Relaxed point defects in CuGaS2 (I-42d)

Each is one defect in a periodic cell, named by the atoms that it adds and removes. Nearby atoms may have rearranged, and its site needn't be the most stable one. Unless it was free, the lattice is the bulk crystal's, which may come from another functional.

One S vacancy (Cu12Ga12S23, charge -2), loosely relaxed in r2SCAN+rVV10:
47
Lattice="2.6485 -7.9454 -5.2394 2.6485 7.9454 -5.2394 7.9454 -2.6485 5.2394" pbc="T T T"
Cu 5.338 -2.536 -7.95
Ga 7.4 0.32 -7.878
S 3.951 -3.843 -6.712
S 4.021 1.291 -6.561
S 6.616 -1.427 -6.426
Ga 4.797 -5.577 -5.271
Cu 2.691 2.638 -5.256
Cu 7.907 -2.81 -5.152
Ga 5.281 -0.093 -5.207
Cu 3.175 -7.339 -4.966
S 6.446 -4.158 -3.995
S 12.011 -3.816 -4.031
S 4.012 3.986 -3.957
S 3.924 -1.372 -3.896
S 9.262 -1.37 -3.924
S 6.622 1.305 -3.945
Cu 3.057 -5.788 -2.803
Ga 5.306 -2.753 -2.66
Cu 7.891 -5.312 -2.642
Ga 10.621 -2.67 -2.623
Cu 2.638 0.019 -2.612
Cu 7.948 -0.017 -2.619
Ga 5.297 2.629 -2.613
S 9.348 -9.251 -1.282
S 6.634 -6.676 -1.298
S 3.953 -4.049 -1.345
S 9.257 -3.997 -1.336
S 6.585 -1.356 -1.329
S 9.296 1.327 -1.327
S 3.968 1.36 -1.343
S 6.654 3.995 -1.341
S 1.322 -1.249 -1.223
Ga 7.952 -7.946 -0.003
Cu 10.565 -5.369 -0.002
Cu 5.353 -5.311 -0.002
Ga 2.726 -2.61 0.004
Ga 7.951 -2.646 -0.026
Cu 5.231 -0.022 -0.02
Ga 8.008 2.71 -0.017
S 6.61 1.362 1.222
S 6.654 -3.962 1.335
S 9.252 -1.3 1.289
S 9.365 -6.738 1.396
S 3.85 -1.199 1.368
Ga 8.039 -5.288 2.647
Cu 5.283 -2.528 2.596
Ga 7.912 0.088 2.591

One S vacancy (Cu12Ga12S23, charge -1, atomic moments summing to 0.8 μB), loosely relaxed in r2SCAN+rVV10:
47
Lattice="2.6485 -7.9454 -5.2394 2.6485 7.9454 -5.2394 7.9454 -2.6485 5.2394" pbc="T T T"
Ga 7.527 0.154 -7.983
Cu 5.314 -2.592 -7.898
S 3.941 -3.888 -6.646
S 4.096 1.337 -6.638
S 6.615 -1.397 -6.461
Cu 2.727 2.618 -5.287
Cu 7.923 -2.755 -5.175
Ga 5.288 -0.047 -5.225
Ga 4.815 -5.473 -5.127
Cu 3.161 -7.443 -4.874
S 6.475 -4.085 -3.989
S 12.01 -3.852 -3.995
S 3.926 -1.332 -3.919
S 9.264 -1.343 -3.931
S 6.585 1.328 -3.908
S 3.996 3.964 -3.933
Cu 3.129 -5.77 -2.985
Ga 5.303 -2.69 -2.658
Cu 7.876 -5.306 -2.644
Ga 10.628 -2.639 -2.628
Cu 2.636 0.019 -2.605
Cu 7.942 -0.003 -2.62
Ga 5.247 2.623 -2.544
S 6.578 -6.674 -1.35
S 3.952 -4.055 -1.401
S 9.257 -3.972 -1.357
S 6.578 -1.322 -1.316
S 9.299 1.318 -1.322
S 6.648 3.983 -1.314
S 9.374 -9.271 -1.25
S 1.332 -1.263 -1.216
S 3.872 1.367 -1.245
Ga 7.93 -7.934 -0.035
Cu 5.306 -5.315 -0.008
Cu 10.539 -5.321 -0.014
Ga 2.706 -2.67 -0.007
Ga 7.948 -2.634 -0.034
Cu 5.221 -0.001 -0.001
Ga 8.007 2.686 -0.006
S 6.643 -3.968 1.306
S 9.274 -1.304 1.272
S 6.617 1.354 1.258
S 9.325 -6.701 1.353
S 3.89 -1.277 1.36
Ga 8.004 -5.278 2.643
Cu 5.324 -2.579 2.625
Ga 7.932 0.05 2.589

One Ga vacancy (Cu12Ga11S24, charge -3), relaxed in r2SCAN+rVV10:
47
Lattice="2.6485 -7.9454 -5.2394 2.6485 7.9454 -5.2394 7.9454 -2.6485 5.2394" pbc="T T T"
Cu 5.294 0.002 -10.452
Cu 5.371 -2.608 -7.818
Ga 7.873 -0.109 -7.797
Cu 5.235 2.609 -7.817
S 3.972 -3.96 -6.553
S 6.552 -1.236 -6.49
S 4.03 1.26 -6.484
Cu 7.873 -2.605 -5.306
Cu 2.697 2.607 -5.289
Ga 5.316 -5.301 -5.25
Cu 2.688 -2.6 -5.178
Ga 10.542 0.006 -5.229
Cu 7.916 2.589 -5.17
Ga 5.299 5.252 -5.242
S 4.048 -1.266 -3.995
S 6.548 1.255 -3.996
S 3.994 -6.615 -3.927
S 6.606 -3.963 -3.929
S 11.903 -3.967 -3.906
S 9.243 -1.34 -3.942
S 3.974 3.963 -3.919
Ga 5.185 -2.59 -2.687
Cu 2.693 -0.074 -2.655
Cu 7.907 0.053 -2.665
Ga 5.405 2.583 -2.706
Cu 7.944 -5.284 -2.627
Ga 10.654 -2.525 -2.55
Ga 10.599 2.628 -2.614
Cu 7.94 5.292 -2.627
S 9.263 -9.26 -1.308
S 6.618 -6.625 -1.34
S 3.987 -4.001 -1.306
S 9.284 -3.968 -1.326
S 1.321 -1.329 -1.301
S 6.628 -1.343 -1.327
S 3.98 1.338 -1.337
S 9.267 1.32 -1.299
S 6.609 3.986 -1.3
Ga 7.956 -2.652 -0.025
Cu 5.307 0.005 -0.031
Ga 7.958 2.685 -0.013
S 9.265 -6.625 1.293
S 6.636 -3.983 1.305
S 3.977 -1.325 1.279
S 9.277 -1.331 1.312
S 6.633 1.326 1.299
Ga 7.965 0.001 2.618

One Ga vacancy (Cu12Ga11S24, charge -2, atomic moments summing to 0.9 μB), relaxed in r2SCAN+rVV10:
47
Lattice="2.6485 -7.9454 -5.2394 2.6485 7.9454 -5.2394 7.9454 -2.6485 5.2394" pbc="T T T"
Cu 5.297 0.003 -10.457
Cu 5.375 -2.619 -7.838
Ga 7.881 -0.086 -7.805
Cu 5.232 2.617 -7.831
S 3.974 -3.957 -6.55
S 6.555 -1.262 -6.509
S 4.034 1.284 -6.498
Ga 5.32 -5.298 -5.25
Cu 7.879 -2.608 -5.301
Cu 2.692 2.609 -5.289
Cu 2.687 -2.601 -5.173
Ga 10.554 0 -5.231
Cu 7.903 2.589 -5.178
Ga 5.302 5.264 -5.241
S 4.052 -1.261 -4.007
S 6.55 1.261 -3.995
S 3.991 -6.61 -3.93
S 6.605 -3.956 -3.922
S 11.908 -3.968 -3.911
S 9.243 -1.335 -3.932
S 3.984 3.952 -3.921
Ga 5.183 -2.58 -2.681
Cu 2.695 -0.081 -2.663
Cu 7.901 0.056 -2.666
Ga 5.402 2.573 -2.681
Cu 7.939 -5.282 -2.628
Ga 10.601 2.636 -2.613
Ga 10.651 -2.551 -2.548
S 9.264 -9.266 -1.309
S 6.62 -6.623 -1.329
S 3.983 -3.996 -1.305
S 9.283 -3.975 -1.321
S 1.323 -1.325 -1.3
S 6.63 -1.34 -1.324
S 3.972 1.327 -1.333
S 9.265 1.316 -1.301
S 6.614 3.994 -1.299
Ga 7.954 -2.654 -0.018
Cu 5.302 -0.003 -0.03
Ga 7.948 2.678 0
S 9.267 -6.622 1.295
S 6.632 -3.988 1.302
S 3.974 -1.322 1.289
S 9.278 -1.332 1.316
S 6.626 1.321 1.302
Cu 5.296 -2.657 2.603
Ga 7.962 0.002 2.625

One interstitial S atom (Cu12Ga12S25, charge -2), loosely relaxed in r2SCAN+rVV10:
49
Lattice="2.6485 -7.9454 -5.2394 2.6485 7.9454 -5.2394 7.9454 -2.6485 5.2394" pbc="T T T"
Cu 5.313 -0.051 -10.415
Cu 5.33 -2.68 -7.873
S 4.01 1.296 -6.671
S 3.955 -3.96 -6.575
S 6.646 -1.348 -6.566
Cu 2.938 2.955 -5.633
Cu 8.016 -2.697 -5.278
Ga 5.286 -0.006 -5.295
Cu 7.733 2.571 -5.35
Ga 5.243 -5.241 -5.231
Ga 5.462 5.227 -5.069
S 6.558 -3.874 -3.951
S 3.955 -1.308 -3.999
S 9.28 -1.302 -3.964
S 6.557 1.298 -3.951
S 3.95 -6.574 -3.904
S 11.901 -4.065 -3.95
S 4.067 3.923 -3.874
S 9.006 -6.472 -3.713
Cu 2.538 -5.164 -2.726
Ga 10.58 -2.697 -2.703
Cu 8.078 0.16 -2.671
Ga 5.288 -7.936 -2.641
Ga 5.269 -2.548 -2.63
Cu 7.739 -5.115 -2.505
Ga 5.349 2.631 -2.532
Cu 7.974 5.202 -2.499
Cu 2.932 -0.172 -2.338
S 9.517 1.671 -1.71
S 3.922 -3.935 -1.415
S 6.585 -1.138 -1.409
S 6.54 -6.615 -1.289
S 9.187 -3.834 -1.336
S 9.273 -9.265 -1.235
S 3.993 1.377 -1.207
S 6.717 3.825 -1.201
S 1.505 -1.406 -0.994
Cu 10.584 -5.199 -0.148
Ga 7.949 -7.872 0.005
Ga 7.839 -2.453 -0.02
Cu 5.309 0.04 0.102
Ga 8.075 2.217 0.079
S 8.894 0.012 0.582
S 6.29 -3.909 1.013
S 9.248 -6.438 1.202
S 4.067 -1.323 1.442
S 8.881 -2.521 1.947
Ga 8.049 -4.7 2.337
Ga 7.863 0.009 2.572

One interstitial S atom (Cu12Ga12S25, charge -1, atomic moments summing to 0.7 μB), loosely relaxed in r2SCAN+rVV10:
49
Lattice="2.6485 -7.9454 -5.2394 2.6485 7.9454 -5.2394 7.9454 -2.6485 5.2394" pbc="T T T"
Cu 5.279 -0.003 -10.43
Cu 5.296 -2.644 -7.864
S 4.031 1.319 -6.66
S 3.957 -3.994 -6.611
S 6.63 -1.319 -6.572
Cu 2.965 2.963 -5.584
Ga 5.264 -5.26 -5.255
Ga 5.289 0.008 -5.281
Cu 7.822 2.613 -5.307
Cu 7.957 -2.63 -5.24
Ga 5.44 5.233 -5.097
S 6.584 -3.925 -3.954
S 3.957 -1.349 -4.025
S 6.572 1.324 -3.952
S 3.951 -6.569 -3.928
S 11.888 -3.996 -3.93
S 9.249 -1.271 -3.929
S 4.037 3.966 -3.866
Cu 2.57 -5.169 -2.713
Ga 5.26 -2.608 -2.659
Ga 10.561 -2.643 -2.66
Ga 5.283 -7.908 -2.635
Cu 7.855 -5.193 -2.578
Cu 7.98 0.117 -2.622
Ga 5.323 2.633 -2.563
Cu 7.971 5.289 -2.543
Cu 2.966 -0.238 -2.35
S 9.376 1.618 -1.56
S 3.938 -3.96 -1.377
S 6.539 -1.233 -1.415
S 6.578 -6.588 -1.311
S 9.21 -3.87 -1.318
S 6.633 3.964 -1.272
S 9.241 -9.22 -1.237
S 4.011 1.356 -1.232
S 1.435 -1.406 -1.038
Cu 10.571 -5.277 -0.134
Ga 7.926 -7.868 0.018
Ga 7.908 -2.473 -0.012
Ga 7.948 2.534 0.005
Cu 5.334 0.026 0.062
S 8.965 -0.328 0.455
S 6.385 -3.903 1.105
S 9.217 -6.451 1.264
S 4.036 -1.285 1.39
S 6.509 1.427 1.419
S 8.93 -2.353 2.066
Ga 7.998 -4.83 2.454
Ga 7.967 -0.083 2.525

One interstitial Ga atom (Cu12Ga13S24, charge +3), relaxed in r2SCAN+rVV10:
49
Lattice="2.6485 -7.9454 -5.2394 2.6485 7.9454 -5.2394 7.9454 -2.6485 5.2394" pbc="T T T"
Cu 5.324 -2.637 -7.862
Ga 7.948 -0.016 -7.868
Cu 5.302 2.607 -7.825
S 6.609 -1.307 -6.561
S 4.065 -3.974 -6.535
S 3.934 1.38 -6.501
Cu 2.692 -2.707 -5.254
Ga 5.306 0.022 -5.269
Cu 7.95 2.588 -5.269
Cu 2.676 -7.915 -5.224
Ga 5.335 -5.357 -5.223
Cu 7.918 -2.575 -5.22
Ga 10.564 -0.005 -5.219
S 6.639 -3.968 -3.969
S 3.938 -1.305 -3.982
S 3.986 -6.623 -3.918
S 11.976 -3.894 -3.866
S 9.246 -1.303 -3.889
S 6.617 1.326 -3.926
S 3.965 4.001 -3.948
Ga 5.137 -2.776 -2.779
Ga 5.298 2.678 -2.653
Cu 7.851 -5.252 -2.576
Ga 10.609 -2.586 -2.597
Cu 2.739 -0.041 -2.557
Cu 7.921 0.02 -2.58
S 9.345 -4.072 -1.371
S 6.612 -1.497 -1.353
S 9.213 -9.329 -1.27
S 6.638 -6.646 -1.328
S 3.972 -4.01 -1.303
S 1.326 -1.282 -1.314
S 4.024 1.319 -1.33
S 9.257 1.511 -1.314
S 6.554 4.083 -1.342
Ga 7.91 -2.957 -0.062
Ga 7.939 -0.005 -0.112
Ga 2.663 -2.641 -0.026
Cu 5.334 -0.019 -0.009
Cu 10.52 0.046 0.027
Ga 7.954 2.979 -0.008
S 9.329 -6.673 1.286
S 6.572 -4.056 1.336
S 9.16 -1.388 1.322
S 3.983 -1.321 1.287
S 6.718 1.359 1.321
Ga 8.116 -5.243 2.499
Cu 5.292 -2.643 2.581
Ga 7.94 -0.017 2.883

One interstitial Ga atom (Cu12Ga13S24, charge +1), loosely relaxed in r2SCAN+rVV10:
49
Lattice="2.6485 -7.9454 -5.2394 2.6485 7.9454 -5.2394 7.9454 -2.6485 5.2394" pbc="T T T"
Cu 4.755 -2.16 -7.321
S 4.071 1.312 -6.646
S 6.653 -1.319 -6.529
S 3.887 -4.026 -6.382
Cu 2.679 -7.892 -5.263
Cu 7.997 -2.662 -5.273
Ga 5.371 -5.308 -5.196
Cu 2.657 -2.526 -5.236
Ga 5.345 0.041 -5.219
S 4.263 3.769 -4.141
S 6.669 -3.933 -3.955
S 11.87 -3.805 -3.954
S 9.258 -1.28 -3.989
S 4.005 -6.619 -3.943
S 3.994 -1.264 -3.931
S 6.699 1.316 -3.932
Ga 1.969 4.083 -3.812
Cu 2.69 -5.246 -2.687
Ga 5.335 -2.615 -2.667
Ga 5.309 -7.948 -2.643
Cu 7.916 -5.278 -2.622
Ga 10.526 -2.545 -2.627
Cu 2.642 -0.003 -2.611
Cu 7.966 -0.03 -2.635
Ga 5.411 2.595 -2.575
S 4.032 -3.955 -1.388
S 9.26 -3.95 -1.355
S 9.301 1.327 -1.42
S 9.263 -9.281 -1.339
S 6.617 -6.611 -1.332
S 1.319 -1.318 -1.315
S 6.624 -1.295 -1.327
S 3.972 1.334 -1.345
S 6.679 3.968 -1.308
Cu 10.479 -0.274 -0.249
Ga 2.743 -2.602 -0.097
Ga 7.965 -7.918 -0.041
Cu 5.292 -5.292 -0.04
Ga 7.887 -2.69 -0.05
Cu 5.276 0 -0.031
Ga 7.952 2.609 0.019
S 9.298 -6.588 1.259
S 6.597 -3.983 1.285
S 9.234 -1.416 1.288
S 3.988 -1.325 1.3
S 6.527 1.339 1.297
Ga 7.979 -5.276 2.549
Cu 5.304 -2.65 2.594
Ga 7.883 0.001 2.572

One interstitial Ga atom (Cu12Ga13S24, charge +2, atomic moments summing to 0.8 μB), loosely relaxed in r2SCAN+rVV10:
49
Lattice="2.6485 -7.9454 -5.2394 2.6485 7.9454 -5.2394 7.9454 -2.6485 5.2394" pbc="T T T"
Cu 4.728 -2.123 -7.278
S 4.024 1.336 -6.612
S 3.903 -4.082 -6.481
S 6.639 -1.294 -6.524
Cu 2.684 -2.576 -5.291
Cu 7.964 -2.639 -5.254
Ga 5.382 -5.341 -5.197
Ga 5.338 0.064 -5.207
S 4.244 3.833 -4.103
S 6.666 -3.955 -3.959
S 11.883 -3.868 -3.982
S 3.997 -1.291 -3.959
S 9.261 -1.29 -3.971
S 3.987 -6.615 -3.939
S 6.702 1.335 -3.927
Ga 1.996 4.152 -3.722
Cu 2.669 -5.255 -2.665
Ga 5.336 -2.627 -2.672
Ga 5.307 -7.941 -2.649
Cu 7.927 -5.305 -2.636
Ga 10.533 -2.561 -2.62
Cu 2.656 -0.02 -2.643
Cu 7.964 -0.018 -2.631
Ga 5.39 2.578 -2.567
S 4.027 -3.959 -1.385
S 9.27 -3.972 -1.367
S 9.29 1.349 -1.39
S 9.23 -9.324 -1.309
S 6.621 -6.613 -1.336
S 1.323 -1.309 -1.332
S 6.631 -1.307 -1.333
S 3.974 1.302 -1.344
S 6.626 4.009 -1.333
Ga 7.904 -2.696 -0.067
Ga 2.764 -2.568 -0.125
Cu 10.55 -0.129 -0.112
Ga 7.896 2.651 -0.06
Ga 7.951 -7.919 -0.032
Cu 5.299 -5.284 -0.042
Cu 0.045 0.027 -0.019
Cu 5.306 0.004 -0.023
S 9.313 -6.598 1.244
S 6.611 -3.98 1.279
S 9.246 -1.401 1.289
S 3.996 -1.311 1.295
S 6.588 1.331 1.289
Ga 7.994 -5.273 2.54
Cu 5.299 -2.663 2.57
Ga 7.825 -0.105 2.571

S in place of one Cu atom (Cu11Ga12S25, charge +1), loosely relaxed in r2SCAN+rVV10:
48
Lattice="2.6485 -7.9454 -5.2394 2.6485 7.9454 -5.2394 7.9454 -2.6485 5.2394" pbc="T T T"
Cu 5.252 -2.652 -7.894
Ga 7.947 -0.107 -7.814
Cu 5.225 2.638 -7.838
S 3.948 -3.939 -6.551
S 6.583 -1.369 -6.567
S 3.942 1.297 -6.548
Ga 5.384 -5.182 -5.322
Ga 5.301 0 -5.256
Cu 7.948 -2.632 -5.246
Cu 7.951 2.631 -5.189
Ga 5.347 5.153 -5.191
Ga 10.456 0.053 -5.142
S 4.006 -1.368 -3.981
S 4.016 -6.498 -3.936
S 6.664 -3.957 -3.919
S 11.832 -4.003 -3.898
S 9.208 -1.335 -3.878
S 6.618 1.299 -3.919
S 3.948 3.93 -3.912
Cu 2.747 0.005 -2.722
Cu 7.935 -5.32 -2.611
Ga 5.303 -2.66 -2.62
Ga 10.554 -2.705 -2.602
Cu 7.913 0 -2.563
Ga 5.305 2.627 -2.616
Ga 10.562 2.627 -2.566
Cu 7.924 5.318 -2.585
S 1.589 -1.485 -1.436
S 9.117 -9.114 -1.349
S 6.561 -6.613 -1.329
S 4.004 -4.06 -1.333
S 9.217 -4.001 -1.28
S 6.589 -1.34 -1.281
S 3.967 1.315 -1.319
S 9.25 1.312 -1.27
S 6.603 3.966 -1.306
S 0.462 0.488 -0.377
Cu 10.554 -5.312 0.012
Ga 7.92 -2.662 0.021
Cu 5.265 -0.009 -0.012
Cu 10.576 -0.032 0.012
Ga 7.914 2.651 0.032
S 9.228 -6.62 1.318
S 3.969 -1.348 1.298
S 9.249 -1.344 1.331
S 6.571 1.309 1.291
S 6.605 -3.973 1.368
Ga 7.954 0.051 2.582

S in place of one Ga atom (Cu12Ga11S25, charge +1), loosely relaxed in r2SCAN+rVV10:
48
Lattice="2.6485 -7.9454 -5.2394 2.6485 7.9454 -5.2394 7.9454 -2.6485 5.2394" pbc="T T T"
Cu 5.292 0.001 -10.463
Cu 5.321 -2.671 -7.867
S 6.695 -1.439 -6.611
S 3.91 1.444 -6.606
S 3.974 -3.975 -6.544
S 5.271 -0.035 -5.331
Ga 5.295 -5.31 -5.24
Cu 2.657 -2.651 -5.216
Cu 7.97 -2.656 -5.244
Cu 7.932 2.641 -5.205
S 3.968 -6.628 -3.921
S 6.623 -3.983 -3.934
S 11.925 -3.976 -3.921
S 3.896 -1.381 -3.869
S 9.259 -1.319 -3.928
S 6.677 1.368 -3.882
S 3.98 3.962 -3.946
Ga 5.327 -7.941 -2.641
Cu 2.641 -5.283 -2.625
Cu 7.944 -5.298 -2.613
Ga 5.317 -2.669 -2.604
Ga 10.581 -2.657 -2.632
Cu 2.638 -0.017 -2.618
Cu 7.946 0.034 -2.628
Ga 5.282 2.653 -2.594
S 9.27 -9.283 -1.305
S 6.619 -6.618 -1.303
S 3.972 -3.982 -1.303
S 9.276 -3.978 -1.311
S 1.313 -1.314 -1.299
S 6.626 -1.316 -1.316
S 3.969 1.307 -1.309
S 9.26 1.332 -1.306
S 6.639 3.979 -1.316
Ga 7.946 -7.955 -0.011
Ga 2.656 -2.638 -0.009
Ga 7.948 -2.649 -0.011
Cu 5.307 -0.001 0.001
Cu 10.564 -0.001 -0.002
Ga 7.929 2.645 0.018
S 9.263 -6.62 1.304
S 6.624 -3.97 1.308
S 3.992 -1.331 1.301
S 9.257 -1.324 1.317
S 6.612 1.317 1.322
Ga 7.948 -5.291 2.623
Cu 5.31 -2.647 2.618
Ga 7.935 -0.003 2.634

Cu in place of one S atom (Cu13Ga12S23, charge +1), relaxed in r2SCAN+rVV10:
48
Lattice="2.6485 -7.9454 -5.2394 2.6485 7.9454 -5.2394 7.9454 -2.6485 5.2394" pbc="T T T"
Cu 5.341 -2.674 -7.802
Cu 5.049 2.888 -7.642
S 6.664 -1.312 -6.568
S 4.012 1.276 -6.566
S 4.011 -3.988 -6.526
Cu 7.957 -2.663 -5.255
Cu 2.68 -2.624 -5.296
Cu 2.706 2.643 -5.265
Ga 5.355 -0.03 -5.219
Ga 5.236 -5.401 -5.143
S 6.612 -3.975 -3.954
Cu 3.568 -6.608 -3.926
S 11.946 -4.02 -3.886
S 3.984 -1.325 -3.942
S 9.277 -1.326 -3.943
S 6.637 1.332 -3.915
S 3.996 3.966 -3.921
Ga 5.229 -7.836 -2.719
Cu 7.937 -5.29 -2.651
Ga 10.586 -2.658 -2.636
Ga 5.32 -2.638 -2.634
Cu 2.695 0.021 -2.633
Cu 7.964 0.003 -2.62
Ga 5.297 2.634 -2.587
S 9.31 -9.222 -1.311
S 6.613 -6.597 -1.34
S 4.005 -3.969 -1.296
S 9.273 -3.977 -1.334
S 1.386 -1.32 -1.32
S 6.637 -1.313 -1.32
S 3.974 1.312 -1.277
S 9.314 1.313 -1.329
S 6.655 3.976 -1.312
Cu 10.359 5.064 -0.223
Ga 7.908 -7.933 -0.032
Cu 5.323 -5.306 0.014
Ga 2.69 -2.639 0.047
Ga 7.964 -2.634 -0.021
Cu 5.311 -0.011 0.005
Ga 7.962 2.617 -0.022
S 9.289 -6.596 1.245
S 6.637 -3.954 1.304
S 3.99 -1.296 1.342
S 9.315 -1.324 1.284
S 6.642 1.322 1.307
Ga 7.962 -5.277 2.608
Cu 5.335 -2.627 2.629
Ga 8.017 0.028 2.587

Cu in place of one S atom (Cu13Ga12S23, charge -1), loosely relaxed in r2SCAN+rVV10:
48
Lattice="2.6485 -7.9454 -5.2394 2.6485 7.9454 -5.2394 7.9454 -2.6485 5.2394" pbc="T T T"
Cu 5.45 -2.529 -7.929
Ga 7.627 0.068 -7.802
Cu 5.097 2.81 -7.604
S 3.975 -3.774 -6.756
S 4.017 1.237 -6.486
S 6.691 -1.498 -6.344
Ga 4.929 -5.349 -5.293
Cu 2.681 -2.641 -5.278
Ga 5.371 -0.108 -5.18
Cu 2.711 2.641 -5.234
Cu 8.038 -2.818 -5.094
S 6.549 -4.089 -3.95
S 11.99 -3.919 -3.977
S 4.035 3.986 -3.95
Cu 3.647 -6.644 -3.933
S 3.966 -1.352 -3.89
S 9.32 -1.349 -3.899
S 6.654 1.314 -3.915
Ga 5.351 -2.706 -2.655
Cu 7.92 -5.327 -2.617
Ga 10.635 -2.674 -2.611
Cu 7.975 -0.018 -2.605
Cu 2.701 0.065 -2.629
Ga 5.313 2.633 -2.596
S 9.273 -9.171 -1.4
S 6.634 -6.666 -1.293
S 4.021 -3.98 -1.273
S 9.261 -3.98 -1.336
S 1.4 -1.311 -1.333
S 6.606 -1.315 -1.311
S 9.335 1.311 -1.325
S 3.957 1.4 -1.309
S 6.693 3.98 -1.33
Ga 7.94 -7.937 -0.005
Cu 5.358 -5.333 0.015
Ga 2.74 -2.603 0.048
Ga 7.961 -2.626 -0.028
Cu 5.232 0.004 -0.027
Ga 7.996 2.649 -0.024
S 6.608 1.355 1.231
S 9.335 -6.634 1.293
S 6.664 -3.968 1.311
S 9.278 -1.301 1.293
S 3.942 -1.254 1.372
Ga 8.009 -5.29 2.609
Cu 5.316 -2.609 2.57
Ga 7.976 0.118 2.556
Cu 7.749 -2.771 4.91

Cu in place of one S atom (Cu13Ga12S23, charge -3), loosely relaxed in r2SCAN+rVV10:
48
Lattice="2.6485 -7.9454 -5.2394 2.6485 7.9454 -5.2394 7.9454 -2.6485 5.2394" pbc="T T T"
Cu 5.396 -2.55 -7.878
Ga 7.346 0.598 -7.392
S 3.997 -3.872 -6.658
S 3.961 1.263 -6.44
S 6.605 -1.387 -6.341
Ga 5.084 -5.413 -5.202
Cu 13.012 -2.593 -5.233
Ga 10.734 -0.112 -5.172
Cu 7.965 -2.719 -5.111
Ga 5.199 -0.094 -5.115
Cu 4.8 -7.701 -4.521
S 4.014 4.037 -3.977
S 6.592 -4.028 -3.888
S 11.866 -3.948 -3.881
S 9.301 -1.367 -3.86
S 6.635 1.304 -3.939
S 3.881 -1.398 -3.825
Cu 3.339 -6.068 -3.624
Ga 5.359 2.723 -2.687
Cu 7.927 -5.309 -2.563
Ga 5.319 -2.693 -2.579
Cu 2.645 0.086 -2.573
Cu 8.047 0.084 -2.59
Ga 10.571 -2.674 -2.479
S 9.257 -9.28 -1.47
S 3.926 -4.001 -1.38
S 6.634 -1.262 -1.361
S 4.051 1.459 -1.413
S 9.362 1.464 -1.369
S 6.632 4.032 -1.304
S 6.752 -6.678 -1.157
S 9.231 -4.019 -1.192
S 1.347 -1.101 -1.108
Cu 5.286 -5.319 -0.065
Cu 5.268 0.045 -0.06
Ga 7.98 2.639 -0.055
Ga 2.73 -2.596 -0.045
Ga 7.838 -2.622 0.022
Cu 10.571 0.06 -0.036
Cu 10.514 -5.46 0.095
S 6.386 -3.8 1.238
S 9.693 -7.22 1.349
S 9.248 -1.291 1.279
S 3.84 -1.143 1.268
S 6.596 1.362 1.279
Ga 8.286 -5.136 2.277
Cu 5.104 -2.503 2.569
Ga 7.964 0.079 2.589

Cu in place of one S atom (Cu13Ga12S23, charge -2, atomic moments summing to 0.6 μB), loosely relaxed in r2SCAN+rVV10:
48
Lattice="2.6485 -7.9454 -5.2394 2.6485 7.9454 -5.2394 7.9454 -2.6485 5.2394" pbc="T T T"
Cu 5.405 -2.531 -7.916
Ga 7.644 0.267 -7.751
Cu 5.105 2.787 -7.499
S 3.985 -3.842 -6.746
S 6.703 -1.457 -6.394
S 3.973 1.23 -6.419
Ga 4.933 -5.489 -5.264
Cu 2.701 -2.677 -5.285
Ga 5.377 -0.123 -5.185
Cu 2.669 2.682 -5.226
Cu 8.021 -2.792 -5.112
S 6.565 -4.09 -3.958
S 12.028 -3.877 -4.021
S 4.019 3.999 -3.952
Cu 3.518 -6.63 -3.88
S 3.98 -1.376 -3.895
S 9.34 -1.365 -3.902
S 6.665 1.301 -3.925
Ga 5.368 -2.727 -2.656
Cu 2.696 0.042 -2.651
Cu 7.931 -5.317 -2.611
Ga 10.675 -2.683 -2.623
Cu 8.001 -0.022 -2.612
Ga 5.316 2.636 -2.621
S 9.214 -9.225 -1.496
S 3.982 1.371 -1.351
S 9.29 -3.986 -1.329
S 1.371 -1.292 -1.347
S 6.621 -1.323 -1.321
S 9.333 1.337 -1.347
S 6.672 3.973 -1.342
S 6.715 -6.643 -1.212
S 4.034 -3.959 -1.236
Ga 8.028 -7.984 0.008
Cu 5.371 -5.324 0.036
Ga 2.702 -2.572 0.035
Ga 7.973 -2.629 -0.033
Cu 5.228 -0.032 -0.042
Ga 7.985 2.653 0.008
S 6.564 1.325 1.231
S 9.41 -6.683 1.324
S 6.674 -3.952 1.311
S 9.272 -1.294 1.293
S 3.859 -1.2 1.354
Cu 5.21 -2.627 2.493
Ga 8.039 -5.301 2.578
Ga 7.935 0.102 2.556
Cu 7.829 -2.652 4.921

Cu in place of one S atom (Cu13Ga12S23, charge -4, atomic moments summing to 0.6 μB), relaxed in r2SCAN+rVV10:
48
Lattice="2.6485 -7.9454 -5.2394 2.6485 7.9454 -5.2394 7.9454 -2.6485 5.2394" pbc="T T T"
Cu 5.404 -2.577 -7.869
Ga 7.185 0.804 -7.28
S 4.016 -3.916 -6.655
S 6.598 -1.366 -6.359
S 3.949 1.253 -6.429
Cu 7.867 2.576 -5.386
Cu 13.024 -2.643 -5.206
Ga 5.089 -5.476 -5.125
Cu 7.97 -2.674 -5.118
Ga 5.211 -0.101 -5.115
Cu 4.736 -7.79 -4.337
S 4.043 4.043 -3.985
S 6.622 -4 -3.882
S 11.852 -3.997 -3.881
S 9.345 -1.355 -3.877
S 6.626 1.308 -3.925
S 3.889 -1.395 -3.826
Cu 3.23 -6.127 -3.727
Ga 5.337 2.711 -2.663
Cu 7.937 -5.311 -2.561
Ga 5.327 -2.69 -2.577
Cu 2.638 0.083 -2.585
Cu 8.087 0.098 -2.613
Cu 7.739 5.445 -2.646
Ga 10.583 -2.683 -2.496
S 9.279 -9.32 -1.446
S 3.893 -3.959 -1.396
S 6.675 -1.258 -1.393
S 4.041 1.434 -1.395
S 9.384 1.484 -1.384
S 6.622 4.019 -1.29
S 6.797 -6.702 -1.174
S 9.243 -4.015 -1.192
S 1.373 -1.108 -1.099
Cu 5.309 0.023 -0.095
Ga 7.979 2.613 -0.059
Ga 7.811 -2.652 0.027
Ga 2.782 -2.547 -0.03
Cu 10.573 0.076 -0.036
Ga 8.139 -8.024 0.058
Cu 10.554 -5.456 0.059
S 6.272 -3.792 1.171
S 9.238 -1.304 1.265
S 3.888 -1.108 1.275
S 6.602 1.342 1.282
S 9.709 -7.164 1.361
Ga 8.312 -5.035 2.189
Ga 7.963 0.054 2.603
